Relaxed crystal structures

AgSi29N40 (Pm), relaxed in r2SCAN:
{"group": "Pm", "cell": {"a": 7.614, "b": 14.636, "c": 7.645, "beta": 119.68}, "sites": [["Ag", "1a", 0, 0, 0], ["Si", "1a", 0.3642, 0, 0.4526], ["Si", "1a", 0.4224, 0, 0.0664], ["Si", "1b", 0.1717, 0.5, 0.6636], ["Si", "1b", 0.7524, 0.5, 0.6108], ["Si", "1b", 0.8084, 0.5, 0.2492], ["Si", "2c", 0.1725, 0.3008, 0.6632], ["Si", "2c", 0.1739, 0.1014, 0.6643], ["Si", "2c", 0.3455, 0.2011, 0.4285], ["Si", "2c", 0.3462, 0.4005, 0.4315], ["Si", "2c", 0.4019, 0.4004, 0.0684], ["Si", "2c", 0.4031, 0.2014, 0.0672], ["Si", "2c", 0.7524, 0.3016, 0.6096], ["Si", "2c", 0.7529, 0.1043, 0.6033], ["Si", "2c", 0.8096, 0.3016, 0.2491], ["Si", "2c", 0.8148, 0.1026, 0.2478], ["Si", "2c", 0.9814, 0.2062, 0.0144], ["Si", "2c", 0.9826, 0.4021, 0.0166], ["N", "1a", 0.2492, 0, 0.8087], ["N", "1a", 0.2944, 0, 0.2004], ["N", "1a", 0.6234, 0, 0.5538], ["N", "1a", 0.8849, 0, 0.1959], ["N", "1b", 0.277, 0.5, 0.507], ["N", "1b", 0.546, 0.5, 0.1382], ["N", "1b", 0.9058, 0.5, 0.8716], ["N", "1b", 0.9111, 0.5, 0.5087], ["N", "2c", 0.243, 0.1996, 0.1687], ["N", "2c", 0.2435, 0.4003, 0.1716], ["N", "2c", 0.2489, 0.4004, 0.8074], ["N", "2c", 0.25, 0.2011, 0.8068], ["N", "2c", 0.2779, 0.3004, 0.5066], ["N", "2c", 0.2865, 0.1005, 0.5136], ["N", "2c", 0.5468, 0.301, 0.1367], ["N", "2c", 0.5521, 0.1027, 0.1308], ["N", "2c", 0.6043, 0.203, 0.5249], ["N", "2c", 0.6077, 0.4009, 0.5394], ["N", "2c", 0.8788, 0.4011, 0.1745], ["N", "2c", 0.8843, 0.2032, 0.1775], ["N", "2c", 0.8904, 0.1201, 0.8514], ["N", "2c", 0.9041, 0.3052, 0.8708], ["N", "2c", 0.912, 0.3012, 0.5086], ["N", "2c", 0.9149, 0.102, 0.5059]]}

AuSi29N40 (Pm), relaxed in r2SCAN:
{"group": "Pm", "cell": {"a": 7.618, "b": 14.637, "c": 7.646, "beta": 119.72}, "sites": [["Au", "1a", 0, 0, 0], ["Si", "1a", 0.3625, 0, 0.4531], ["Si", "1a", 0.4223, 0, 0.0693], ["Si", "1b", 0.1694, 0.5, 0.665], ["Si", "1b", 0.7499, 0.5, 0.6118], ["Si", "1b", 0.806, 0.5, 0.2504], ["Si", "2c", 0.1703, 0.3007, 0.6647], ["Si", "2c", 0.1728, 0.1013, 0.6656], ["Si", "2c", 0.3432, 0.2011, 0.4295], ["Si", "2c", 0.3438, 0.4005, 0.4328], ["Si", "2c", 0.3996, 0.4005, 0.0699], ["Si", "2c", 0.4011, 0.2014, 0.069], ["Si", "2c", 0.7501, 0.1043, 0.6031], ["Si", "2c", 0.7499, 0.3017, 0.6105], ["Si", "2c", 0.8074, 0.3017, 0.2507], ["Si", "2c", 0.8133, 0.1026, 0.2499], ["Si", "2c", 0.9789, 0.2067, 0.0165], ["Si", "2c", 0.9801, 0.4021, 0.0178], ["N", "1a", 0.2494, 0, 0.8107], ["N", "1a", 0.2923, 0, 0.2009], ["N", "1a", 0.6213, 0, 0.5537], ["N", "1a", 0.8799, 0, 0.194], ["N", "1b", 0.2748, 0.5, 0.5085], ["N", "1b", 0.5437, 0.5, 0.1396], ["N", "1b", 0.9033, 0.5, 0.8727], ["N", "1b", 0.9088, 0.5, 0.5099], ["N", "2c", 0.2403, 0.2, 0.1696], ["N", "2c", 0.241, 0.4004, 0.1729], ["N", "2c", 0.2466, 0.4003, 0.8088], ["N", "2c", 0.2479, 0.201, 0.8084], ["N", "2c", 0.2759, 0.3003, 0.5083], ["N", "2c", 0.2844, 0.1004, 0.5143], ["N", "2c", 0.5446, 0.3011, 0.1382], ["N", "2c", 0.5508, 0.1029, 0.1334], ["N", "2c", 0.6022, 0.203, 0.526], ["N", "2c", 0.6052, 0.401, 0.5404], ["N", "2c", 0.8764, 0.4011, 0.1757], ["N", "2c", 0.8828, 0.2033, 0.1799], ["N", "2c", 0.8837, 0.1201, 0.8531], ["N", "2c", 0.9013, 0.3051, 0.8718], ["N", "2c", 0.9099, 0.3014, 0.5101], ["N", "2c", 0.9137, 0.1019, 0.5083]]}

AgSi29N40 (P1), relaxed in HSEsol:
{"group": "P1", "cell": {"a": 14.525, "b": 7.566, "c": 7.642, "alpha": 59.75, "beta": 89.27, "gamma": 89.27}, "sites": [["Ag", "1a", 0.168, 0.7148, 0.8329], ["Si", "1a", 0.0476, 0.2397, 0.1684], ["Si", "1a", 0.0495, 0.5898, 0.2325], ["Si", "1a", 0.1473, 0.3877, 0.7635], ["Si", "1a", 0.1463, 0.831, 0.3877], ["Si", "1a", 0.0504, 0.1586, 0.5935], ["Si", "1a", 0.3567, 0.7756, 0.8349], ["Si", "1a", 0.2502, 0.2333, 0.1755], ["Si", "1a", 0.2552, 0.5933, 0.2448], ["Si", "1a", 0.3495, 0.4036, 0.7734], ["Si", "1a", 0.3488, 0.825, 0.417], ["Si", "1a", 0.2538, 0.1691, 0.5926], ["Si", "1a", 0.5531, 0.7711, 0.8269], ["Si", "1a", 0.45, 0.2323, 0.1783], ["Si", "1a", 0.4524, 0.597, 0.237], ["Si", "1a", 0.5502, 0.4044, 0.773], ["Si", "1a", 0.5499, 0.8254, 0.4109], ["Si", "1a", 0.4531, 0.1796, 0.592], ["Si", "1a", 0.7506, 0.7678, 0.8237], ["Si", "1a", 0.6497, 0.2321, 0.1763], ["Si", "1a", 0.6514, 0.5972, 0.2306], ["Si", "1a", 0.75, 0.4027, 0.7698], ["Si", "1a", 0.7497, 0.8243, 0.4072], ["Si", "1a", 0.6516, 0.1772, 0.5918], ["Si", "1a", 0.9487, 0.7616, 0.8221], ["Si", "1a", 0.8489, 0.232, 0.173], ["Si", "1a", 0.8505, 0.5951, 0.2282], ["Si", "1a", 0.9491, 0.3985, 0.7674], ["Si", "1a", 0.9492, 0.8244, 0.4042], ["Si", "1a", 0.8506, 0.1724, 0.5896], ["N", "1a", 0.1331, 0.6465, 0.6318], ["N", "1a", 0.0507, 0.3281, 0.3356], ["N", "1a", 0.1545, 0.0291, 0.6428], ["N", "1a", 0.0476, 0.976, 0.3142], ["N", "1a", 0.0396, 0.6882, 0.9798], ["N", "1a", 0.151, 0.3175, 0.0213], ["N", "1a", 0.1495, 0.6683, 0.2923], ["N", "1a", 0.0482, 0.2995, 0.7151], ["N", "1a", 0.343, 0.667, 0.6808], ["N", "1a", 0.252, 0.3332, 0.334], ["N", "1a", 0.3556, 0.0335, 0.6608], ["N", "1a", 0.2479, 0.9691, 0.325], ["N", "1a", 0.2685, 0.7306, 0.9953], ["N", "1a", 0.3505, 0.3, 0.0338], ["N", "1a", 0.3538, 0.6556, 0.3289], ["N", "1a", 0.2518, 0.3174, 0.7078], ["N", "1a", 0.5485, 0.6667, 0.6712], ["N", "1a", 0.452, 0.3371, 0.333], ["N", "1a", 0.5525, 0.0336, 0.6676], ["N", "1a", 0.4488, 0.9688, 0.337], ["N", "1a", 0.4556, 0.7064, 0.9752], ["N", "1a", 0.5499, 0.2981, 0.0338], ["N", "1a", 0.5518, 0.6714, 0.3037], ["N", "1a", 0.4509, 0.3299, 0.705], ["N", "1a", 0.7496, 0.6647, 0.667], ["N", "1a", 0.6509, 0.3358, 0.3323], ["N", "1a", 0.7507, 0.0305, 0.6652], ["N", "1a", 0.6494, 0.9693, 0.3341], ["N", "1a", 0.6517, 0.702, 0.9698], ["N", "1a", 0.7493, 0.2987, 0.0305], ["N", "1a", 0.7504, 0.671, 0.2988], ["N", "1a", 0.6504, 0.3291, 0.7022], ["N", "1a", 0.9482, 0.6609, 0.6635], ["N", "1a", 0.8503, 0.3335, 0.3305], ["N", "1a", 0.9493, 0.0232, 0.6596], ["N", "1a", 0.849, 0.9689, 0.329], ["N", "1a", 0.8488, 0.7, 0.9676], ["N", "1a", 0.9483, 0.3027, 0.0267], ["N", "1a", 0.9492, 0.6641, 0.304], ["N", "1a", 0.8498, 0.3226, 0.702]]}
